Relaxed point defects in HgCd5O6 (C2/m)

Each is one defect in a periodic cell, named by the atoms that it adds and removes. Nearby atoms may have rearranged, and its site needn't be the most stable one. Unless it was free, the lattice is the bulk crystal's, which may come from another functional.

One interstitial Br atom (BrCd30Hg6O36), relaxed in r2SCAN with the lattice free:
73
Lattice="0.1117 10.1016 0.2041 8.8374 -4.9532 -0.2941 10.1986 -0.1127 -11.3479" pbc="T T T"
Cd 15.987 6.671 -11.334
Cd 10.165 3.395 -11.096
Hg 9.884 9.351 -10.168
O 16.933 -1.473 -10.118
O 14.126 3.45 -10.107
O 11.533 8.148 -10.076
O 13.916 0.131 -9.995
O 11.195 1.879 -9.788
O 17.08 1.99 -9.846
O 16.96 5.303 -9.842
O 14.28 6.853 -9.812
O 11.008 5.078 -9.74
Cd 15.015 -1.601 -8.704
Cd 15.014 1.685 -8.69
Cd 12.131 0.074 -8.627
Cd 15.062 5.07 -8.557
Cd 9.146 1.707 -8.491
Cd 12.113 3.415 -8.482
Cd 12.194 6.687 -8.504
Cd 9.148 5.085 -8.412
Cd 8.976 8.258 -7.862
O 13.048 -1.755 -7.417
O 10.211 -0.121 -7.374
O 13.202 5.016 -7.25
O 13.061 1.676 -7.136
O 10.035 3.241 -7.14
O 7.257 4.978 -7.103
O 7.189 1.575 -7.013
O 10.274 6.68 -6.92
O 6.972 8.208 -6.929
Cd 14.015 -3.341 -6.015
Cd 11.222 -1.597 -5.981
Hg 14.011 0.047 -5.899
Cd 11.026 1.69 -5.786
Hg 8.079 0.025 -5.716
Cd 8.138 3.358 -5.698
Hg 11.096 5.005 -5.748
Cd 7.957 6.647 -5.523
Cd 5.171 8.361 -5.474
O 12.205 -3.176 -4.593
O 8.886 -1.64 -4.538
O 12.015 3.436 -4.476
O 11.881 0.082 -4.432
O 6.097 3.345 -4.351
O 9.123 1.8 -4.295
O 8.938 5.08 -4.255
O 5.969 0.015 -4.228
O 6.158 6.792 -4.044
Cd 10.233 -3.206 -3.642
Cd 6.973 -1.626 -2.969
Cd 10.024 -0.017 -3.039
Cd 7.062 1.602 -2.963
Cd 9.99 3.366 -2.962
Cd 4.075 -0.041 -2.936
Cd 4.182 3.372 -2.853
Cd 7.056 4.917 -2.901
Cd 4.14 6.652 -2.796
O 4.842 -1.797 -1.659
O 2.148 -0.214 -1.7
O 8.183 -0.03 -1.698
O 2.243 3.161 -1.685
O 7.887 3.144 -1.588
Br 9.11 -4.116 -1.493
O 5.26 4.959 -1.533
O 5.038 1.55 -1.406
O 7.584 -2.962 -1.267
O 2.208 6.571 -1.314
Cd 8.97 1.689 -0.281
Cd 3.046 -1.628 -0.181
Hg 5.903 0.066 -0.13
Cd 2.9 1.787 -0.062
Cd 5.937 3.317 -0.137
Hg 3.023 5.06 -0.017
